Relaxed structures: In0.0625Ga0.9375As0.5625Sb0.4375/In0.0625Al0.6875Ga0.25As0.5625Sb0.4375 on InP(001)

Each layer is strained to the substrate's lattice, and an alloy is one quasirandom cell.

A superlattice of the two layers (Al16As27Ga29In3Sb21), relaxed in r2SCAN:
96
Lattice="8.3226 0 0 0 8.3226 0 0 0 35.3271" pbc="T T T"
Ga 8.224 4.078 0.718
Ga 4.266 4.133 0.773
Ga 4.175 0.038 0.921
In -0.001 0.056 0.863
Sb 2.08 4.134 2.229
As 6.247 4.125 2.244
As 2.173 0.032 2.336
As 6.161 0.022 2.34
Ga 6.178 6.238 3.627
Ga 6.224 2.07 3.716
Ga 2.17 6.326 3.691
Ga 2.102 2.004 3.78
As 8.314 2.023 5.111
As 4.176 2.055 5.125
As 4.184 6.272 5.092
Sb 8.321 6.27 5.154
Ga 4.166 4.168 6.391
Ga 0.004 4.027 6.514
Ga 4.176 0.005 6.561
Ga 8.314 0.105 6.674
As 2.118 0.041 8.019
As 6.209 0.043 8.005
Sb 2.134 4.132 8.001
Sb 6.197 4.131 8.003
Ga 2.101 6.333 9.43
Ga 6.224 6.354 9.401
Ga 2.208 2.002 9.541
Ga 6.123 1.98 9.516
As 4.183 2.022 11.025
Sb 8.31 2.099 10.963
Sb 8.305 6.217 10.951
Sb 4.18 6.285 11.018
Ga 4.243 4.048 12.433
Ga 4.167 0.1 12.562
Ga 8.209 4.16 12.553
In 0.005 8.315 12.719
Sb 2.113 4.142 13.976
As 6.179 4.131 13.985
As 2.233 0.035 14.078
As 6.096 0.026 14.069
Ga 6.197 2.069 15.447
Ga 6.092 6.246 15.368
Ga 2.24 6.333 15.442
Ga 2.111 2.005 15.52
As 8.301 2.006 16.815
Sb 8.309 6.293 16.789
As 4.171 2.066 16.902
As 4.182 6.273 16.942
Al 8.322 4.048 18.149
Al 4.162 4.145 18.224
Ga 4.182 0.042 18.362
Al 8.308 0.089 18.377
As 2.069 0.047 19.763
As 6.256 0.043 19.767
Sb 2.044 4.128 19.763
Sb 6.278 4.135 19.767
Al 2.047 6.35 21.181
Ga 6.275 6.356 21.176
Al 1.976 1.987 21.309
Ga 6.314 1.982 21.287
Sb 4.178 6.204 22.712
As 8.295 2.019 22.78
Sb 4.171 2.11 22.767
Sb 8.306 6.288 22.81
Al 8.225 4.035 24.221
Al 8.303 0.112 24.352
Al 4.292 4.169 24.365
In 4.158 8.302 24.489
Sb 2.051 4.137 25.776
As 6.303 4.126 25.801
As 1.925 0.045 25.862
As 6.376 0.031 25.869
Al 1.928 6.35 27.228
Ga 6.365 6.252 27.174
Al 2.047 1.991 27.334
Al 6.276 2.064 27.255
As 4.178 2.001 28.618
Sb 4.169 6.284 28.643
As 8.301 2.053 28.699
As 8.3 6.281 28.704
Al 4.163 4.015 30.001
Al 8.317 4.165 29.981
Al 8.303 0.012 30.137
Ga 4.188 0.098 30.211
As 2.05 0.047 31.563
As 6.274 0.046 31.577
Sb 2.076 4.131 31.563
Sb 6.242 4.135 31.574
Al 2.109 6.351 32.983
Ga 6.202 6.356 32.986
Al 1.964 1.992 33.106
Ga 6.342 1.989 33.097
Sb 8.302 6.199 34.507
Sb 4.176 2.027 34.576
As 8.305 2.105 34.565
Sb 4.172 6.303 34.628
